Relaxed point defects in TiN (Fm-3m)

Each is one defect in a periodic cell, named by the atoms that it adds and removes. Nearby atoms may have rearranged, and its site needn't be the most stable one. Unless it was free, the lattice is the bulk crystal's, which may come from another functional.

Cu in place of one Ti atom (CuN36Ti35), relaxed in r2SCAN:
72
Lattice="0 -4.2324 8.4648 8.4648 0 4.2324 -4.2324 8.4648 0" pbc="T T T"
Cu 0 0 0
N -2.116 4.232 0
Ti 2.086 -0.001 2.091
N 4.232 0 2.116
Ti -0.008 2.097 2.092
N 2.114 2.114 2.118
Ti -2.109 4.236 2.107
N 0.003 4.232 2.115
Ti 2.116 4.232 2.116
N -2.118 6.35 2.115
Ti -0.004 6.358 2.124
N -0.004 0 2.182
N 0 -2.116 4.232
N 2.092 -0.004 4.232
Ti 4.175 0.007 4.234
N 6.283 -0.004 4.233
Ti -2.116 2.116 4.232
N -0.005 2.116 4.231
Ti 2.104 2.111 4.222
N 4.232 2.092 4.228
Ti 6.374 2.086 4.232
N -2.118 4.23 4.233
Ti 0.001 4.232 4.233
N 2.117 4.234 4.227
Ti 4.231 4.175 4.239
Ti -2.125 6.341 4.229
N 4.232 6.283 4.229
N 0 6.35 4.235
Ti 2.135 6.373 4.224
Ti 0.007 0.002 4.289
Ti 4.232 -2.116 6.349
N 4.234 -0.005 6.348
Ti 6.373 -0.008 6.329
N 2.116 2.116 6.349
Ti 4.243 2.104 6.344
N 6.347 2.114 6.346
N -0.001 4.237 6.349
Ti 2.121 4.243 6.336
N 4.236 4.232 6.325
N 2.118 6.347 6.347
Ti 4.233 6.374 6.318
Ti -0.001 -2.142 6.379
N 2.114 -2.115 6.351
N -0.004 0 6.372
Ti 2.111 -0.01 6.361
N -2.115 2.118 6.351
Ti -0.01 2.128 6.354
Ti -2.14 4.241 6.368
Ti 4.226 4.231 8.408
N 0 -2.051 8.469
Ti 2.097 -2.14 8.473
N 4.232 -2.118 8.462
Ti 6.358 -2.109 8.469
N 2.116 -0.001 8.47
Ti 4.232 0.001 8.464
N 6.35 0.003 8.464
Ti 0.002 0.057 8.458
Ti -2.142 2.146 8.466
N 0 2.14 8.469
Ti 2.128 2.121 8.475
N 4.237 2.117 8.466
N -2.051 4.236 8.464
Ti 0.057 4.226 8.463
N 2.14 4.236 8.465
N 4.236 4.232 10.515
Ti 4.236 -2.125 10.573
N 6.35 -2.118 10.582
N 4.23 0 10.583
Ti 6.341 -0.004 10.59
N 2.118 2.118 10.58
Ti 4.241 2.135 10.605
Ti 2.146 4.233 10.607

Cu in place of one N atom (CuN35Ti36), relaxed in r2SCAN:
72
Lattice="0 -4.2324 8.4648 8.4648 0 4.2324 -4.2324 8.4648 0" pbc="T T T"
Ti 2.11 -0.163 2.115
N -0.012 -0.014 2.112
Ti -0.163 2.115 2.122
Cu 2.116 2.116 2.116
Ti -2.124 4.241 2.115
N -0.011 4.24 2.116
N -2.121 6.298 2.113
Ti 0 6.349 2.116
Ti 0.011 0.001 4.225
N 2.117 -0.011 4.24
Ti 4.221 0.012 4.221
N 6.346 0.002 4.236
N -0.014 2.112 4.244
N 4.24 2.116 4.243
Ti 6.349 2.116 4.232
N -2.114 4.226 4.232
Ti 0.001 4.225 4.221
N 2.112 4.244 4.246
Ti 4.225 4.221 4.231
Ti -2.115 6.341 4.241
N 4.232 6.349 4.232
N -4.232 6.351 4.226
N 0.004 6.352 4.231
Ti 2.124 6.352 4.245
Ti 2.115 2.122 4.395
Ti -0.008 -2.115 6.341
N 2.119 -2.121 6.298
Ti 2.116 0 6.349
N 4.231 -0.004 6.346
N -2.117 2.117 6.348
Ti -2.115 4.22 6.344
N 0 4.232 6.349
N 4.226 4.232 6.347
Ti 0.012 6.341 6.345
N 2.117 6.348 6.349
Ti 4.22 6.344 6.348
N 0.002 0.004 6.352
Ti 6.345 -0.012 6.356
Ti -0.012 2.124 6.352
N 2.113 2.121 6.399
Ti 4.241 2.115 6.356
N 6.298 2.113 6.353
Ti 2.115 4.245 6.354
Ti 2.118 -2.122 8.302
Ti 0.008 -4.221 8.466
N -0.008 -2.116 8.454
N 4.246 -2.112 8.453
Ti 6.354 -2.115 8.452
N -2.113 -0.002 8.461
Ti 0.012 -0.012 8.477
N 2.116 0.011 8.457
Ti 4.221 -0.001 8.472
N 6.349 0 8.465
Ti -2.124 2.113 8.453
N -0.004 2.113 8.466
Ti 2.115 2.124 8.456
N 4.232 2.114 8.471
Ti 6.344 2.115 8.477
N -2.112 4.22 8.451
Ti -0.001 4.24 8.476
N 2.114 4.239 8.465
Ti 4.232 4.232 8.465
Ti 4.395 -2.115 10.575
N 6.399 -2.113 10.576
N 4.244 0.014 10.585
Ti 6.352 0.012 10.574
Ti 2.122 0.163 10.583
Ti 4.245 2.121 10.582
N 2.121 2.167 10.584
N 0.011 4.224 10.582
Ti 2.124 4.224 10.582
N 4.239 4.233 10.583
